Relaxed structures from a DFT study of Be on In's site at the P core of the 90° Shockley partial in InP (F-43m)

They can include metastable forms and reference structures, such as a clean host or a free molecule. Learned potentials proposed many of the starting structures, and made any amorphous part.

Carriers that the clean core traps (288 In and 288 P atoms, charge +2, net moment 2 μB), relaxed in r2SCAN:
576
Lattice="20.4103 -20.5032 0.021 22.9027 20.5032 -0.0398 0 0 16.707" pbc="T T T"
P 11.419 -10.677 0.02
P 21.137 -7.263 0.004
P 28.304 -7.259 0.003
In 8.952 -6.398 0.013
In 23.546 -6.398 0.002
In 30.704 -6.425 0.025
P 30.783 -3.86 0.01
P 37.696 -3.928 -0.002
P 8.858 -3.834 0.01
P 23.692 -3.838 -0.001
In 18.925 -2.987 0.001
In 26.099 -2.958 -0.008
P 3.574 -0.445 0.021
P 19.323 -0.448 0.002
In 8.174 0.441 0.038
P 36.883 2.934 -0.009
P 22.062 2.986 -0.007
P 15.007 3.107 -0.01
In 17.387 3.908 -0.001
In 24.483 3.862 -0.011
P 17.442 6.447 0.007
P 24.595 6.417 -0.005
P 31.883 6.354 0.037
In 34.308 7.241 -0.009
In 19.836 7.285 -0.003
In 27.017 7.258 -0.001
P 12.651 9.806 -0.011
P 19.843 9.834 0.004
P 27.051 9.82 -0.007
In 15.048 10.637 0.035
In 22.239 10.692 -0.01
In 29.471 10.669 0.005
P 29.44 13.235 -0.019
P 22.185 13.25 -0.017
In 17.395 14.029 -0.004
In 24.589 14.099 -0.024
In 19.642 17.493 -0.034
In 31.867 3.775 0.112
P 15.008 13.182 0.09
In 14.551 0.599 0.199
In 33.187 -3.085 0.289
P 33.937 -0.614 0.901
In 12.047 0.635 1.431
P 36.01 -0.629 1.739
P 12.746 -3.718 1.943
In 12.671 -6.309 2.036
P 30.047 -0.497 2.006
In 25.376 0.445 1.992
In 40.863 0.447 2.029
P 11.435 3.064 2.006
In 6.753 3.903 2.03
In 13.8 3.968 2.045
In 9.063 7.304 2.036
In 23.229 17.508 2.044
P 22.867 20.058 2.028
P 17.633 -17.508 2.084
In 20.04 -16.647 2.087
P 19.916 -14.095 2.089
P 27.089 -14.06 2.074
In 15.03 -13.27 2.096
In 22.318 -13.237 2.087
P 15.037 -10.689 2.092
P 22.287 -10.683 2.087
P 29.45 -10.666 2.081
In 31.862 -9.887 2.091
In 10.215 -9.783 2.113
In 17.463 -9.827 2.094
In 24.684 -9.818 2.088
P 31.846 -7.353 2.095
P 17.516 -7.258 2.099
P 24.721 -7.265 2.088
P 10.234 -7.193 2.098
In 19.944 -6.406 2.094
In 27.119 -6.417 2.087
P 27.225 -3.86 2.078
P 5.219 -3.833 2.098
P 20.094 -3.845 2.099
In 36.516 -3.141 2.102
In 7.64 -2.961 2.13
In 22.521 -2.969 2.083
In 29.622 -3.037 2.094
In 15.278 -2.943 2.066
P 15.853 -0.444 2.143
P 22.93 -0.428 2.06
In 4.759 0.435 2.111
In 18.244 0.429 2.125
P 4.398 2.978 2.069
P 18.498 2.981 2.09
P 25.703 2.991 2.064
In 35.546 3.715 2.078
In 28.16 3.82 2.072
In 20.897 3.853 2.087
P 35.51 6.312 2.067
P 21.001 6.409 2.088
P 28.241 6.387 2.081
P 13.846 6.493 2.085
In 30.675 7.229 2.13
In 16.255 7.276 2.096
In 23.403 7.276 2.085
P 16.249 9.817 2.118
P 23.434 9.836 2.082
P 30.705 9.812 2.093
In 18.641 10.667 2.094
In 25.845 10.688 2.08
P 18.589 13.218 2.094
P 25.809 13.251 2.068
In 20.975 14.086 2.075
In 28.224 14.105 2.072
P 20.844 16.643 2.055
In 34.228 -6.534 2.224
P 7.222 -0.411 2.219
P 33.035 2.882 2.25
P 34.167 -3.997 2.412
In 32.351 0.414 2.65
P 12.185 -0.403 3.85
P 39.578 -0.437 4.048
In 28.824 0.427 4.039
In 37.092 0.426 3.987
In 11.605 -2.91 4.093
P 26.435 -0.438 4.132
In 1.138 0.435 4.144
P 14.909 2.984 4.123
P 36.856 2.969 4.146
P 7.917 3.126 4.146
In 39.294 3.838 4.126
In 10.305 3.977 4.099
P 10.263 6.503 4.124
P 24.441 16.643 4.137
In 19.642 17.526 4.13
P 21.234 -17.52 4.176
In 23.623 -16.649 4.176
P 16.279 -14.105 4.177
P 23.507 -14.101 4.177
In 18.698 -13.247 4.176
In 25.896 -13.239 4.173
P 11.422 -10.689 4.193
P 18.678 -10.687 4.177
P 25.855 -10.693 4.176
In 28.249 -9.858 4.172
In 13.834 -9.778 4.171
In 21.09 -9.83 4.177
P 21.139 -7.272 4.177
P 28.248 -7.322 4.177
P 13.861 -7.189 4.152
In 30.661 -6.587 4.189
In 16.313 -6.374 4.185
In 23.544 -6.403 4.174
In 9.025 -6.281 4.188
P 30.641 -4.066 4.167
P 37.708 -3.901 4.203
P 16.429 -3.807 4.194
P 23.683 -3.847 4.17
P 9.053 -3.667 4.186
In 3.939 -3.006 4.177
In 18.9 -2.971 4.183
In 26.089 -2.984 4.164
P 3.55 -0.459 4.16
P 19.34 -0.436 4.241
In 14.645 0.426 4.202
In 21.778 0.436 4.179
P 29.354 2.945 4.184
P 22.081 2.985 4.168
In 17.313 3.838 4.168
In 24.501 3.854 4.156
P 31.879 6.346 4.242
P 17.406 6.393 4.184
P 24.612 6.416 4.165
In 34.31 7.226 4.161
In 12.664 7.31 4.172
In 19.805 7.251 4.175
In 27.032 7.272 4.166
P 12.645 9.842 4.177
P 19.828 9.806 4.178
P 27.076 9.842 4.163
In 15.057 10.624 4.213
In 22.224 10.675 4.171
In 29.498 10.713 4.173
P 22.176 13.233 4.162
P 29.503 13.298 4.154
In 17.398 14.047 4.188
In 24.576 14.085 4.154
In 8.261 0.619 4.318
In 31.849 3.767 4.332
P 15.03 13.16 4.266
In 32.926 -3.122 4.491
P 32.25 -0.634 5.129
In 10.968 0.632 5.798
P 30.171 -0.631 5.949
P 36.128 -0.502 6.132
In 40.823 0.434 6.142
In 29.583 -3.124 6.24
In 25.346 0.459 6.25
P 4.396 2.988 6.244
P 11.428 3.091 6.193
In 13.848 3.883 6.235
In 28.125 3.85 6.245
P 13.836 6.429 6.245
In 9.067 7.3 6.223
P 25.804 13.239 6.241
In 20.974 14.092 6.247
In 28.218 14.089 6.237
P 20.837 16.652 6.222
In 23.224 17.517 6.222
P 22.858 20.069 6.183
P 17.607 -17.518 6.258
In 20.022 -16.659 6.263
P 19.905 -14.103 6.268
P 27.09 -14.058 6.271
In 15.073 -13.225 6.266
In 22.309 -13.246 6.268
P 15.053 -10.657 6.257
P 22.278 -10.69 6.268
P 29.452 -10.665 6.262
In 31.857 -9.864 6.291
In 10.217 -9.787 6.279
In 17.479 -9.817 6.264
In 24.676 -9.828 6.263
P 17.529 -7.256 6.259
P 24.707 -7.276 6.266
P 31.846 -7.328 6.301
P 10.232 -7.196 6.275
In 19.954 -6.406 6.264
In 27.108 -6.444 6.268
In 12.669 -6.316 6.261
P 5.208 -3.852 6.256
P 27.189 -3.893 6.264
P 20.101 -3.849 6.261
P 12.735 -3.721 6.261
In 7.626 -2.974 6.254
In 22.526 -2.977 6.261
In 36.51 -3.048 6.275
In 15.245 -2.92 6.3
P 7.06 -0.454 6.295
P 22.933 -0.437 6.269
In 4.659 0.44 6.253
In 18.096 0.435 6.307
P 18.477 2.976 6.258
P 25.683 3.002 6.256
In 20.889 3.841 6.252
In 35.641 3.84 6.276
In 6.757 3.905 6.264
P 20.998 6.4 6.26
P 28.23 6.41 6.262
P 35.559 6.4 6.252
In 16.237 7.256 6.274
In 23.403 7.265 6.252
In 30.662 7.255 6.306
P 16.243 9.801 6.3
P 23.433 9.825 6.256
P 30.7 9.83 6.268
In 18.638 10.651 6.267
In 25.845 10.675 6.251
P 18.595 13.201 6.266
In 34.239 -6.523 6.369
P 15.617 -0.375 6.407
P 33.221 2.938 6.43
P 34.192 -3.982 6.486
In 33.846 0.463 6.82
P 10.534 -0.469 8.066
In 29.123 0.435 8.192
In 37.365 0.402 8.166
P 21.231 -17.523 8.35
In 25.896 -13.2 8.35
In 28.277 -9.809 8.349
P 13.89 -7.229 8.33
P 16.476 -3.841 8.348
In 26.099 -2.958 8.345
In 11.279 -2.949 8.262
P 39.754 -0.455 8.274
P 26.633 -0.431 8.262
In 1.129 0.428 8.332
In 21.741 0.44 8.336
P 36.883 2.934 8.344
P 7.939 2.998 8.325
P 22.062 2.986 8.346
P 29.389 2.975 8.311
P 15.007 3.108 8.344
In 10.284 3.944 8.296
In 24.483 3.862 8.342
In 39.295 3.852 8.321
P 24.595 6.417 8.348
P 10.256 6.474 8.307
In 34.308 7.241 8.344
In 12.664 7.272 8.332
P 12.651 9.806 8.342
P 27.051 9.82 8.346
In 22.239 10.692 8.344
P 29.44 13.235 8.335
P 22.185 13.25 8.337
In 17.395 14.029 8.35
In 24.589 14.099 8.329
P 24.459 16.658 8.309
In 19.642 17.493 8.319
In 23.62 -16.653 8.355
P 16.282 -14.093 8.359
P 23.516 -14.098 8.354
In 18.7 -13.238 8.359
P 11.419 -10.677 8.373
P 18.675 -10.677 8.358
P 25.877 -10.654 8.352
In 13.842 -9.805 8.352
In 21.089 -9.822 8.356
P 21.137 -7.263 8.358
P 28.304 -7.259 8.357
In 8.952 -6.398 8.366
In 16.333 -6.4 8.351
In 23.546 -6.398 8.356
In 30.704 -6.425 8.378
P 30.783 -3.861 8.364
P 37.696 -3.928 8.352
P 8.858 -3.834 8.363
P 23.692 -3.838 8.352
In 3.966 -2.994 8.351
In 18.925 -2.987 8.354
P 3.574 -0.445 8.374
P 19.323 -0.448 8.356
In 8.174 0.441 8.392
In 17.387 3.907 8.353
P 17.442 6.447 8.361
P 31.883 6.354 8.391
In 19.836 7.285 8.351
In 27.017 7.258 8.353
P 19.843 9.834 8.358
In 15.048 10.637 8.388
In 29.471 10.669 8.358
P 15.008 13.182 8.443
In 31.867 3.775 8.465
In 33.187 -3.085 8.643
In 14.552 0.6 8.554
P 33.937 -0.614 9.255
In 12.047 0.636 9.785
P 36.01 -0.629 10.093
P 12.746 -3.718 10.297
In 25.377 0.445 10.346
P 17.633 -17.508 10.437
In 20.04 -16.647 10.441
P 19.916 -14.095 10.442
P 27.089 -14.06 10.428
In 15.03 -13.27 10.449
In 22.318 -13.237 10.441
P 15.037 -10.689 10.445
P 22.287 -10.683 10.441
P 29.45 -10.666 10.435
In 31.862 -9.887 10.444
In 17.463 -9.827 10.448
In 24.684 -9.818 10.442
P 31.846 -7.353 10.448
P 24.721 -7.265 10.441
In 19.944 -6.406 10.447
In 27.119 -6.416 10.44
In 12.671 -6.309 10.389
P 27.225 -3.86 10.431
In 22.521 -2.969 10.436
In 29.622 -3.037 10.448
In 15.279 -2.943 10.419
P 30.047 -0.497 10.36
P 22.93 -0.428 10.414
In 40.863 0.447 10.382
P 4.398 2.978 10.422
P 18.498 2.981 10.444
P 25.703 2.991 10.417
P 11.435 3.064 10.36
In 35.546 3.715 10.431
In 28.16 3.82 10.426
In 6.752 3.903 10.384
In 20.897 3.853 10.441
In 13.8 3.969 10.398
P 35.51 6.312 10.42
P 21.001 6.409 10.441
P 28.241 6.387 10.434
P 13.846 6.493 10.438
In 9.063 7.304 10.389
In 16.256 7.276 10.449
In 23.403 7.277 10.439
P 23.434 9.836 10.435
P 30.705 9.812 10.447
In 18.641 10.667 10.448
In 25.845 10.688 10.433
P 18.589 13.218 10.448
P 25.809 13.251 10.422
In 20.975 14.086 10.428
In 28.224 14.105 10.425
P 20.844 16.643 10.408
In 23.229 17.508 10.397
P 22.867 20.058 10.381
In 10.216 -9.783 10.466
P 17.516 -7.259 10.453
P 10.234 -7.193 10.452
P 5.219 -3.833 10.451
P 20.094 -3.845 10.452
In 36.516 -3.141 10.455
In 7.64 -2.961 10.483
P 15.855 -0.444 10.498
In 4.759 0.435 10.465
In 18.245 0.429 10.479
In 30.675 7.229 10.484
P 16.249 9.817 10.471
In 34.228 -6.534 10.578
P 7.222 -0.411 10.572
P 33.035 2.881 10.603
P 34.167 -3.997 10.765
In 32.351 0.414 11.003
P 12.186 -0.403 12.204
In 37.092 0.426 12.341
In 11.605 -2.91 12.446
P 39.578 -0.437 12.401
In 28.824 0.427 12.392
P 21.234 -17.52 12.529
In 23.623 -16.649 12.53
P 16.279 -14.106 12.531
P 23.507 -14.101 12.53
In 18.698 -13.247 12.53
In 25.896 -13.239 12.527
P 11.422 -10.689 12.546
P 18.678 -10.687 12.53
P 25.855 -10.693 12.53
In 28.249 -9.858 12.526
In 13.834 -9.778 12.525
In 21.09 -9.83 12.53
P 21.139 -7.272 12.53
P 28.248 -7.322 12.53
P 13.861 -7.189 12.506
In 30.661 -6.587 12.542
In 16.313 -6.374 12.538
In 23.544 -6.403 12.528
In 9.025 -6.281 12.542
P 30.641 -4.066 12.52
P 16.429 -3.808 12.548
P 23.683 -3.847 12.523
P 9.053 -3.667 12.54
In 3.939 -3.006 12.53
In 18.9 -2.971 12.536
In 26.089 -2.984 12.517
P 3.55 -0.459 12.514
P 26.435 -0.438 12.486
In 1.138 0.435 12.498
In 21.778 0.436 12.533
P 29.354 2.945 12.537
P 14.909 2.984 12.477
P 22.081 2.985 12.522
P 36.856 2.969 12.5
P 7.918 3.126 12.5
In 17.313 3.838 12.522
In 39.294 3.838 12.479
In 24.501 3.854 12.51
In 10.305 3.977 12.452
P 17.406 6.393 12.538
P 24.612 6.416 12.519
P 10.263 6.503 12.477
In 34.31 7.226 12.515
In 12.664 7.31 12.526
In 19.805 7.251 12.529
In 27.032 7.272 12.519
P 12.645 9.842 12.531
P 19.828 9.806 12.532
P 27.076 9.842 12.517
In 22.224 10.675 12.524
In 29.498 10.713 12.526
P 22.176 13.233 12.516
P 29.503 13.298 12.508
In 17.398 14.047 12.542
In 24.576 14.085 12.508
P 24.441 16.643 12.491
In 19.642 17.526 12.484
P 37.708 -3.901 12.556
P 19.341 -0.436 12.594
In 14.646 0.426 12.556
P 31.879 6.346 12.595
In 15.057 10.624 12.567
P 15.03 13.16 12.62
In 8.261 0.619 12.672
In 31.849 3.767 12.686
In 32.926 -3.122 12.844
P 32.25 -0.634 13.482
In 10.969 0.632 14.153
P 30.171 -0.631 14.303
P 36.128 -0.501 14.486
In 40.823 0.434 14.495
P 11.428 3.091 14.546
P 22.859 20.069 14.537
P 17.607 -17.518 14.612
In 20.022 -16.659 14.616
P 19.905 -14.103 14.622
P 27.09 -14.058 14.624
In 15.073 -13.225 14.62
In 22.309 -13.246 14.621
P 15.053 -10.657 14.61
P 22.278 -10.69 14.622
P 29.452 -10.665 14.616
In 31.857 -9.863 14.644
In 10.217 -9.787 14.633
In 17.479 -9.817 14.617
In 24.676 -9.828 14.617
P 17.529 -7.256 14.613
P 24.707 -7.276 14.62
P 10.232 -7.196 14.629
In 19.954 -6.406 14.618
In 27.108 -6.444 14.621
In 12.669 -6.316 14.615
P 5.208 -3.852 14.61
P 27.189 -3.893 14.617
P 20.101 -3.849 14.615
P 12.735 -3.721 14.614
In 29.583 -3.124 14.594
In 7.626 -2.975 14.607
In 22.527 -2.977 14.614
In 36.51 -3.048 14.628
P 7.06 -0.454 14.648
P 22.933 -0.437 14.622
In 4.659 0.44 14.606
In 25.346 0.459 14.603
P 4.396 2.988 14.598
P 18.477 2.976 14.612
P 25.683 3.002 14.61
In 20.889 3.841 14.605
In 35.641 3.84 14.63
In 6.757 3.905 14.618
In 13.848 3.883 14.589
In 28.125 3.85 14.598
P 13.836 6.429 14.599
P 20.998 6.4 14.614
P 28.23 6.41 14.616
P 35.559 6.4 14.605
In 9.067 7.3 14.577
In 16.237 7.257 14.628
In 23.403 7.265 14.606
P 23.433 9.825 14.609
P 30.7 9.83 14.622
In 18.638 10.651 14.62
In 25.845 10.675 14.605
P 18.595 13.201 14.62
P 25.804 13.239 14.594
In 20.974 14.092 14.6
In 28.218 14.089 14.591
P 20.837 16.652 14.576
In 23.224 17.517 14.575
P 31.846 -7.328 14.655
In 34.239 -6.523 14.723
In 15.245 -2.921 14.653
In 18.097 0.434 14.661
In 30.662 7.255 14.659
P 16.243 9.801 14.653
P 34.193 -3.982 14.84
P 15.617 -0.376 14.761
P 33.221 2.938 14.784
In 33.846 0.463 15.173
P 10.534 -0.469 16.42
In 29.123 0.435 16.546
In 37.365 0.402 16.52
In 11.279 -2.95 16.616
P 39.754 -0.455 16.628
P 26.633 -0.431 16.616
P 21.231 -17.523 16.703
In 23.62 -16.653 16.708
P 16.282 -14.093 16.713
P 23.516 -14.098 16.708
In 18.7 -13.238 16.712
In 25.896 -13.2 16.703
P 18.675 -10.677 16.711
P 25.877 -10.654 16.706
In 13.842 -9.805 16.706
In 21.089 -9.822 16.71
In 28.277 -9.809 16.702
P 13.89 -7.229 16.683
In 16.333 -6.4 16.705
P 16.475 -3.841 16.701
In 3.966 -2.994 16.704
In 1.129 0.428 16.686
In 21.741 0.44 16.689
P 7.939 2.997 16.679
P 29.389 2.975 16.665
In 10.284 3.944 16.65
In 39.295 3.852 16.675
P 10.256 6.474 16.66
In 12.664 7.272 16.686
P 24.46 16.658 16.663
